Relaxed structures from a DFT study of interstitial H in amorphous InGaZnO4 of low density (5.53 g/cm³)

They can include metastable forms and reference structures, such as a clean host or a free molecule. Learned potentials proposed many of the starting structures, and made any amorphous part.

A periodic cell (24 Ga, 1 H, 24 In, 96 O and 24 Zn atoms, charge -1), relaxed in HSE06:
169
Lattice="13.0894 0 0 0 13.0894 0 0 0 13.0894" pbc="T T T"
In 1.121 0.275 0.028
Ga 4.017 0.804 0.108
O 7.628 2.224 0.122
Ga 9.389 2.476 0.092
O 8.042 9.48 0.138
Zn 3.675 4.109 0.208
O 9.777 6.909 0.203
O 9.589 4.322 0.259
In 9.721 10.776 0.299
O 11.579 11.999 0.3
O 4.682 2.429 0.637
In 12.984 10.327 0.551
O 1.814 3.597 0.675
Zn 11.479 7.588 0.784
O 13.045 6.249 0.944
O 4.255 10.462 0.854
O 5.337 7.978 1.038
Zn 5.763 11.689 1.07
Ga 6.378 2.099 1.347
O 1.459 8.957 1.304
O 2.938 0.029 1.406
Zn 2.57 11.029 1.449
O 10.392 1.861 1.479
O 11.226 9.459 1.47
O 0.119 1.158 1.557
Zn 7.239 8.574 1.56
O 4.206 5.236 1.917
In 9.284 5.682 1.918
O 9.242 12.041 1.912
O 6.145 0.36 2.062
Ga 1.077 2.635 2.08
Ga 5.569 6.446 2.066
O 7.413 6.612 2.081
O 0.802 11.461 2.102
In 11.178 0.035 2.152
O 6.563 10.422 2.377
Zn 4.71 9.325 2.455
O 12.736 3.715 2.633
Ga 11.05 2.898 2.862
O 6.062 3.156 2.864
Zn 4.065 3.486 2.939
O 10.976 6.824 2.865
In 12.93 5.755 2.96
Ga 8.074 11.266 3.048
O 2.492 2.337 3.211
Zn 1.599 8.714 3.222
O 9.876 4.223 3.318
Zn 2.749 0.422 3.375
O 3.135 9.891 3.395
In 11.122 9.67 3.517
O 1.517 6.814 3.622
O 9.009 9.803 3.615
O 11.605 11.668 3.623
O 4.904 7.383 3.651
Ga 5.906 0.184 3.828
Zn 3.292 6.205 3.829
Ga 0.326 11.517 3.85
O 11.252 1.397 3.886
O 4.301 12.688 4.364
O 0.266 9.693 4.455
O 7.409 12.321 4.461
Ga 6.61 3.201 4.591
O 3.702 4.433 4.655
O 1.701 12.329 4.718
Ga 10.919 6.732 4.765
O 8.264 2.511 4.985
O 12.462 5.803 5.018
O 7.493 7.696 4.981
O 5.897 1.552 5.163
Ga 5.725 8.108 5.16
O 10.643 8.506 5.213
Ga 8.805 8.914 5.208
In 3.488 10.864 5.157
O 5.381 9.883 5.432
In 9.569 3.969 5.532
O 6.383 4.748 5.487
O 9.471 5.976 5.503
H 12.531 12.963 5.495
Ga 11.562 1.168 5.747
Zn 1.138 6.334 5.843
In 8.079 0.686 5.901
Zn 2.632 3.42 5.987
O 3.086 6.609 6.041
O 11.237 3.043 6.061
Ga 4.627 5.36 6.07
Zn 6.751 10.948 6.238
O 2.7 1.586 6.324
Ga 0.723 9.607 6.325
O 9.983 0.405 6.499
In 4.525 0.73 6.544
In 7.603 6.171 6.539
O 5.544 6.953 6.646
O 2.551 9.584 6.599
O 8.31 9.954 6.586
In 1.267 0.047 6.709
O 0.302 7.894 6.8
O 3.425 12.105 6.939
O 1.286 4.55 6.976
O 6.55 12.73 7.034
O 0.009 11.116 7.116
O 12.954 1.559 7.159
In 12.553 3.733 7.437
O 4.157 4.185 7.377
Zn 3.73 7.736 7.478
O 8.646 4.436 7.562
O 11.663 5.711 8.097
O 8.492 7.236 8.055
Ga 12.202 7.474 8.063
Zn 8.927 9.12 8.237
Zn 9.637 0.264 8.412
In 3.375 10.711 8.424
Zn 2.561 4.712 8.495
O 11.037 8.874 8.5
O 4.714 9.135 8.465
In 11.519 11.092 8.46
O 5.011 1.342 8.611
O 8.073 1.419 8.615
O 9.433 11.266 8.682
Ga 6.579 0.367 8.789
O 1.449 0.061 8.932
In 9.715 5.817 8.855
Zn 4.889 3.362 8.996
Zn 8.074 3.334 9.105
Zn 12.885 1.18 9.199
O 2.838 6.572 9.196
O 11.283 0.046 9.304
O 12.339 3.056 9.409
O 1.807 10.006 9.494
O 3.034 3.173 9.637
O -0.001 7.482 9.741
In 3.039 1.131 9.843
O 6.44 4.097 9.817
Zn 1.847 8.187 9.865
Ga 5.799 8.745 9.892
O 7.638 9.113 9.979
O 3.742 12.15 9.986
O 6.663 12.119 10.005
O 9.583 4.232 10.324
O 5.351 7.041 10.406
O 12.241 10.792 10.392
In 8.442 11.039 10.483
In 1.062 11.652 10.512
Zn 13.028 5.788 10.582
O 10.206 6.893 10.665
In 11.576 8.771 10.666
Ga 11.174 3.303 10.768
Ga 6.19 5.478 10.996
Ga 3.49 6.369 10.974
Ga 5.153 11.732 11.061
O 5.296 9.919 11.241
O 0.062 0.412 11.277
O 9.914 9.664 11.471
In 11.145 12.968 11.468
O 10.458 1.927 11.724
O 12.021 4.654 11.714
O 1.614 5.802 11.681
O 7.76 6.111 11.682
O 2.962 8.028 11.726
In 8.555 8.078 11.762
O 2.748 1.03 11.907
O 4.524 5.109 11.857
Ga 9.6 5.498 11.919
O 9.236 12.262 11.887
O 12.66 8.531 12.42
O 1.408 11.343 12.543
O 5.333 12.742 12.565
Zn 4.375 9.001 12.689
Zn 0.446 4.601 12.953
In 1.337 7.495 12.99

A periodic cell (24 Ga, 1 H, 24 In, 96 O and 24 Zn atoms, charge -1), relaxed in r2SCAN:
169
Lattice="13.0894 0 0 0 13.0894 0 0 0 13.0894" pbc="T T T"
In 1.103 0.312 0.016
O 7.656 2.402 0.112
Ga 9.444 2.542 0.081
Ga 4.022 0.842 0.181
Zn 3.525 4.171 0.209
O 9.706 6.983 0.25
O 7.973 9.545 0.172
In 9.681 10.799 0.242
O 9.802 4.376 0.257
O 11.591 12.016 0.278
In 12.985 10.324 0.526
O 4.626 2.486 0.792
O 1.751 3.513 0.781
Zn 11.432 7.63 0.773
O 4.264 10.487 0.809
O 12.9 6.172 0.893
O 5.316 7.981 0.967
Zn 5.793 11.697 1.069
Ga 6.415 2.153 1.342
O 1.482 8.954 1.318
Zn 2.584 11.047 1.433
O 2.908 0.07 1.453
O 10.346 1.844 1.514
O 11.216 9.495 1.494
O 0.08 1.126 1.599
Zn 7.221 8.578 1.567
O 4.145 5.266 1.932
In 9.278 5.726 1.945
O 9.265 12.035 1.902
O 6.14 0.409 2.03
Ga 5.54 6.456 2.01
O 7.382 6.641 2.118
O 0.805 11.469 2.063
In 11.207 13.086 2.134
Ga 1.006 2.601 2.189
Zn 4.692 9.319 2.397
O 6.548 10.436 2.401
O 12.676 3.686 2.74
Zn 4.118 3.431 2.839
Ga 10.986 2.889 2.89
O 6.138 3.217 2.86
In 12.854 5.757 2.933
O 10.937 6.874 2.922
Ga 8.069 11.297 3.053
Zn 1.641 8.666 3.226
O 9.806 4.216 3.339
Zn 2.728 0.426 3.399
O 2.4 2.375 3.416
O 3.13 9.914 3.355
In 11.123 9.698 3.544
O 1.503 6.757 3.566
O 4.891 7.422 3.595
Zn 3.295 6.125 3.736
O 9.03 9.913 3.748
O 11.65 11.723 3.735
Ga 5.895 0.223 3.811
Ga 0.37 11.443 3.809
O 11.296 1.346 3.885
O 4.284 12.683 4.292
O 0.27 9.631 4.413
O 7.437 12.432 4.386
Ga 6.61 3.19 4.613
O 3.787 4.368 4.597
O 1.639 12.361 4.718
Ga 10.909 6.8 4.828
O 8.26 2.463 5.041
O 12.425 5.797 5.034
O 5.811 1.585 5.142
O 7.553 7.812 5.078
Ga 5.758 8.129 5.078
In 3.563 10.882 5.118
O 10.676 8.573 5.297
Ga 8.847 9.056 5.357
Zn 2.501 3.21 5.511
In 9.474 4.02 5.545
O 6.431 4.77 5.478
O 5.416 9.884 5.474
O 9.466 6.034 5.565
Ga 11.452 1.277 5.69
Zn 1.106 6.276 5.755
In 8.114 0.599 5.92
O 3.024 6.496 5.935
O 11.21 3.111 5.984
Ga 4.62 5.314 6.058
Ga 0.7 9.6 6.305
O 2.723 1.579 6.413
O 2.553 9.587 6.465
O 10.038 0.455 6.569
In 7.562 6.21 6.566
O 5.472 6.994 6.562
In 4.588 0.781 6.658
Zn 6.649 10.771 6.683
O 12.867 1.19 6.84
O 1.298 4.355 6.779
O 0.385 7.861 6.805
O 8.445 10.072 6.805
In 1.414 13 6.758
O 13.001 11.119 7.012
O 3.483 12.087 6.95
Zn 3.541 7.864 7.113
O 6.625 12.78 7.102
In 12.495 3.852 7.346
O 4.296 4.193 7.427
O 8.702 4.453 7.594
O 11.741 5.709 8.097
O 8.401 7.168 8.157
Ga 12.362 7.462 8.157
Zn 2.577 4.489 8.31
Zn 10.039 1.186 8.406
Zn 8.869 8.984 8.395
O 5.74 10.333 8.417
In 11.376 11.029 8.411
O 11.041 8.759 8.523
In 3.513 10.675 8.479
O 5.123 1.382 8.687
O 8.18 1.583 8.666
O 3.916 8.593 8.817
O 1.436 0.121 8.918
Ga 6.731 0.467 8.852
In 9.791 5.85 8.876
O 11.681 2.68 8.969
H 6.193 11.006 8.985
Zn 12.831 1.046 9.085
Zn 4.918 3.386 9.073
Zn 8.072 3.463 9.169
O 1.713 10.123 9.318
O 11.178 13.039 9.254
O 2.438 6.075 9.487
O 3.041 3.114 9.64
O 0.15 7.516 9.816
Zn 2.08 8.302 9.796
Ga 5.643 8.743 9.77
In 3.078 1.106 9.898
O 6.456 4.109 9.906
O 7.554 9.047 10.02
O 3.78 12.188 10.021
O 6.769 12.158 10.027
In 8.773 11.073 10.153
O 9.62 4.293 10.39
Zn 0.693 5.68 10.402
O 5.298 7.001 10.416
O 12.179 10.788 10.37
In 1.01 11.641 10.482
Ga 11.222 3.324 10.667
O 10.196 6.907 10.705
In 11.615 8.707 10.695
Ga 3.506 6.3 11.048
Ga 6.186 5.492 11.066
O 5.178 9.938 11.149
Ga 5.223 11.771 11.09
O 0.051 0.454 11.22
O 12.576 4.407 11.237
O 9.936 9.629 11.502
In 11.141 12.989 11.462
O 10.523 1.985 11.722
O 2.918 8.03 11.668
O 7.723 6.135 11.788
In 8.445 8.156 11.762
O 9.238 12.254 11.789
Ga 9.534 5.573 11.949
O 2.756 1.088 11.973
O 4.584 5.075 11.959
O 1.876 5.681 12.097
O 12.667 8.521 12.475
O 1.406 11.373 12.523
Zn 4.335 9.017 12.626
O 5.354 12.802 12.592
Zn 0.425 4.53 12.939
In 1.339 7.459 13.048

A periodic cell (24 Ga, 1 H, 24 In, 96 O and 24 Zn atoms, charge -1), relaxed in HSE06:
169
Lattice="13.0894 0 0 0 13.0894 0 0 0 13.0894" pbc="T T T"
In 1.112 0.29 0.006
Ga 4.026 0.812 0.146
O 7.671 2.378 0.148
Ga 9.449 2.538 0.088
Zn 3.576 4.127 0.222
O 9.777 4.371 0.248
O 9.697 6.963 0.249
O 7.999 9.514 0.175
In 9.67 10.804 0.231
O 11.57 12.007 0.276
In 12.955 10.329 0.544
O 4.657 2.451 0.704
O 1.764 3.51 0.726
Zn 11.414 7.623 0.802
O 4.265 10.469 0.821
O 12.913 6.191 0.912
O 5.322 7.964 0.988
Zn 5.777 11.688 1.074
Ga 6.396 2.134 1.339
O 1.458 8.975 1.327
O 2.921 0.023 1.409
Zn 2.562 11.019 1.392
O 10.377 1.836 1.501
O 11.215 9.492 1.526
O 0.09 1.124 1.562
Zn 7.222 8.549 1.556
In 9.277 5.693 1.937
O 9.272 12.024 1.895
O 6.125 0.393 2.03
O 4.162 5.238 1.956
Ga 5.545 6.438 2.027
Ga 1.044 2.59 2.139
O 7.387 6.6 2.114
O 0.795 11.473 2.065
In 11.214 13.084 2.123
Zn 4.689 9.31 2.401
O 6.561 10.419 2.395
O 12.711 3.679 2.703
Ga 11.028 2.88 2.869
O 6.094 3.171 2.876
Zn 4.082 3.419 2.904
In 12.867 5.737 2.935
O 10.935 6.808 2.897
Ga 8.068 11.294 3.037
Zn 1.619 8.672 3.234
O 2.459 2.319 3.288
O 9.822 4.177 3.321
Zn 2.748 0.402 3.368
O 3.131 9.885 3.372
O 1.494 6.758 3.568
O 4.9 7.394 3.61
In 11.116 9.739 3.56
Zn 3.282 6.117 3.736
O 11.658 11.745 3.73
Ga 5.886 0.213 3.805
O 9.038 9.944 3.77
Ga 0.375 11.452 3.808
O 11.315 1.351 3.883
O 4.289 12.65 4.291
O 0.248 9.649 4.416
O 7.441 12.44 4.359
Ga 6.588 3.175 4.622
O 3.748 4.378 4.639
O 1.643 12.349 4.729
Ga 10.895 6.773 4.791
O 12.423 5.795 5.028
O 5.804 1.561 5.143
O 8.238 2.467 5.055
O 7.552 7.803 5.068
Ga 5.761 8.116 5.082
In 3.557 10.861 5.118
O 10.663 8.542 5.252
Ga 8.846 9.041 5.345
In 9.494 3.989 5.525
O 6.404 4.739 5.513
O 9.445 5.993 5.497
O 5.401 9.86 5.492
Ga 11.473 1.28 5.685
Zn 1.094 6.303 5.77
In 8.129 0.584 5.876
Zn 2.649 3.327 5.88
O 3.017 6.524 5.947
O 11.234 3.112 5.997
Ga 4.612 5.351 6.062
Ga 0.672 9.612 6.306
O 2.755 1.549 6.437
O 10.033 0.485 6.548
In 7.579 6.185 6.534
O 2.519 9.601 6.459
In 4.609 0.731 6.649
O 5.486 6.983 6.565
Zn 6.653 10.755 6.687
O 12.867 1.134 6.841
O 0.354 7.877 6.808
O 8.443 10.047 6.792
In 1.433 12.996 6.756
O 1.263 4.415 6.926
O 3.492 12.064 6.945
O 12.962 11.101 7.038
Zn 3.527 7.914 7.1
O 6.668 12.778 7.085
In 12.447 3.916 7.375
O 4.172 4.171 7.37
O 8.726 4.453 7.576
O 11.696 5.75 8.1
O 8.39 7.149 8.122
Ga 12.335 7.49 8.159
Zn 10.03 1.169 8.398
Zn 2.556 4.549 8.448
Zn 8.859 8.964 8.383
O 5.76 10.351 8.425
In 11.338 11.029 8.418
O 11.012 8.761 8.53
In 3.537 10.703 8.505
O 5.16 1.389 8.636
O 8.194 1.597 8.706
Ga 6.757 0.472 8.831
O 3.934 8.627 8.806
O 1.442 0.115 8.921
In 9.763 5.861 8.885
Zn 12.822 1.039 9.034
O 11.704 2.703 8.975
Zn 4.917 3.367 9.003
H 6.223 11.017 8.984
Zn 8.064 3.481 9.157
O 11.177 13.047 9.267
O 1.762 10.162 9.366
O 2.439 6.141 9.542
O 3.075 3.095 9.655
O 6.428 4.169 9.83
O 0.131 7.556 9.809
Zn 2.101 8.333 9.819
Ga 5.654 8.76 9.771
In 3.074 1.096 9.891
O 7.566 9.045 10.011
O 3.869 12.234 9.976
O 6.816 12.168 10.007
In 8.809 11.082 10.139
O 12.171 10.763 10.341
O 9.62 4.306 10.386
Zn 0.656 5.755 10.444
O 5.284 7.037 10.441
In 0.959 11.642 10.486
Ga 11.225 3.341 10.666
O 10.175 6.917 10.704
In 11.599 8.714 10.701
Ga 6.167 5.512 11.039
Ga 3.496 6.338 11.105
O 5.201 9.957 11.145
Ga 5.276 11.784 11.067
O 0.039 0.428 11.229
O 12.565 4.432 11.241
O 9.93 9.636 11.502
In 11.131 13.021 11.472
O 10.526 2.002 11.721
O 2.916 8.063 11.704
In 8.454 8.156 11.748
O 7.712 6.142 11.758
O 9.251 12.251 11.779
O 2.749 1.039 11.948
Ga 9.513 5.576 11.948
O 4.582 5.097 11.964
O 1.846 5.744 12.104
O 12.639 8.534 12.485
O 1.368 11.355 12.519
Zn 4.369 9.024 12.624
O 5.371 12.782 12.581
Zn 0.433 4.557 12.941
In 1.313 7.498 13.06

A periodic cell (24 Ga, 24 In, 96 O and 24 Zn atoms), relaxed in r2SCAN:
168
Lattice="13.0894 0 0 0 13.0894 0 0 0 13.0894" pbc="T T T"
In 1.022 0.331 0.035
Ga 9.444 2.465 0.04
In 1.378 7.417 0.014
O 7.647 2.358 0.061
Ga 3.933 0.935 0.16
Zn 3.476 4.288 0.162
O 9.731 6.941 0.238
O 9.799 4.311 0.266
In 9.807 10.716 0.315
O 11.627 11.982 0.287
In 13.03 10.29 0.547
O 4.59 2.566 0.744
O 1.739 3.513 0.806
Zn 11.45 7.587 0.841
O 4.255 10.497 0.827
O 5.275 8.001 0.944
O 12.916 6.164 0.955
Zn 5.717 11.764 1.074
Ga 6.381 2.193 1.28
O 1.542 8.943 1.321
O 2.853 0.145 1.449
Zn 7.131 8.672 1.379
Zn 2.592 11.12 1.427
O 10.313 1.814 1.511
O 11.214 9.465 1.547
O 0.041 1.134 1.64
O 4.146 5.323 1.918
In 9.255 5.718 1.943
O 9.297 11.962 1.913
O 6.06 0.454 1.972
Ga 5.554 6.497 2.014
O 7.395 6.733 2.021
O 0.805 11.464 2.064
Ga 0.973 2.617 2.213
In 11.201 13.083 2.153
O 6.601 10.434 2.304
Zn 4.679 9.322 2.408
O 6.117 3.213 2.836
Zn 4.095 3.472 2.786
O 12.631 3.686 2.758
Ga 10.934 2.883 2.881
O 10.907 6.873 2.947
In 12.84 5.749 2.992
Ga 8.057 11.309 3.074
Zn 1.684 8.649 3.214
O 9.771 4.224 3.339
Zn 2.696 0.459 3.392
O 2.377 2.415 3.431
O 3.143 9.933 3.372
O 1.512 6.747 3.599
O 4.941 7.459 3.616
In 11.096 9.72 3.607
O 11.669 11.726 3.749
Ga 5.858 0.309 3.76
Zn 3.322 6.151 3.759
Ga 0.382 11.434 3.811
O 11.22 1.35 3.896
O 9.036 10.04 3.933
O 7.397 12.523 4.294
O 4.273 12.744 4.289
O 0.288 9.595 4.36
Ga 6.593 3.239 4.592
O 3.825 4.375 4.578
O 1.654 12.383 4.667
Ga 10.866 6.816 4.855
O 8.232 2.494 5.02
O 12.4 5.829 5.072
Ga 5.793 8.177 5.121
In 3.658 10.9 5.106
O 5.817 1.618 5.16
O 7.595 7.887 5.222
Zn 2.493 3.223 5.449
O 10.671 8.586 5.365
O 5.529 9.958 5.449
O 6.445 4.824 5.46
Ga 8.863 9.157 5.524
In 9.461 4.013 5.563
O 9.453 6.021 5.614
Ga 11.364 1.26 5.701
Zn 1.11 6.26 5.77
In 7.995 0.628 5.88
O 3.033 6.474 5.949
O 11.192 3.099 6.017
Ga 4.638 5.315 6.058
Ga 0.815 9.528 6.189
O 2.71 1.618 6.412
O 2.651 9.534 6.417
O 9.919 0.415 6.508
In 4.561 0.78 6.639
In 7.564 6.226 6.625
O 5.465 7.022 6.596
O 1.293 4.353 6.74
In 1.421 13.029 6.685
O 12.789 1.089 6.815
O 0.412 7.867 6.847
O 0.063 11.112 6.795
O 3.444 12.094 6.927
O 8.479 10.127 7.029
Zn 6.593 10.697 6.965
O 6.574 12.762 7.129
Zn 3.55 7.782 7.198
In 12.492 3.88 7.341
O 4.322 4.199 7.433
O 8.667 4.403 7.619
O 11.72 5.752 8.069
O 8.449 7.138 8.235
Ga 12.346 7.486 8.172
Zn 2.575 4.48 8.267
Zn 9.809 0.681 8.411
In 3.404 10.59 8.374
Zn 8.912 8.951 8.498
O 5.519 10.197 8.45
In 12.109 10.882 8.533
O 11.122 8.919 8.585
O 5.009 1.32 8.72
O 8.128 1.462 8.753
O 1.362 0.125 8.863
Ga 6.622 0.403 8.884
In 9.794 5.741 8.885
O 3.655 8.529 8.934
Zn 12.741 1.013 8.953
O 11.874 2.728 9.019
Zn 4.903 3.368 9.085
Zn 8.088 3.364 9.196
O 1.435 10.183 9.161
O 11.184 12.77 9.152
O 2.381 6.014 9.494
O 3.022 3.146 9.636
Ga 5.557 8.823 9.712
In 2.963 1.147 9.85
Zn 1.905 8.367 9.824
O 6.465 4.093 9.875
O 0.102 7.486 9.852
O 7.62 9.079 10.039
O 3.455 12.07 10.067
O 6.563 12.284 10.224
O 5.333 7.065 10.346
O 9.659 4.199 10.4
Zn 0.707 5.603 10.445
O 12.271 10.791 10.6
In 1.201 11.708 10.574
Ga 11.28 3.225 10.696
O 10.226 6.841 10.698
In 11.63 8.663 10.787
Ga 6.189 5.512 10.995
Ga 3.508 6.365 10.974
In 7.828 10.866 11.104
Ga 4.947 11.795 11.077
O 0.022 0.398 11.216
O 5.337 9.986 11.247
O 12.524 4.429 11.322
In 11.143 12.78 11.385
O 9.972 9.557 11.578
O 10.529 1.858 11.689
O 7.758 6.064 11.742
In 8.558 8.012 11.73
O 2.886 8.069 11.652
O 2.665 1.094 11.934
O 4.589 5.15 11.896
Ga 9.573 5.463 11.937
O 9.204 12.161 11.856
O 1.918 5.661 12.144
O 12.697 8.479 12.545
Zn 4.295 9.039 12.625
O 1.475 11.379 12.597
O 5.184 12.815 12.579
Zn 0.399 4.527 12.994
O 7.869 9.658 13
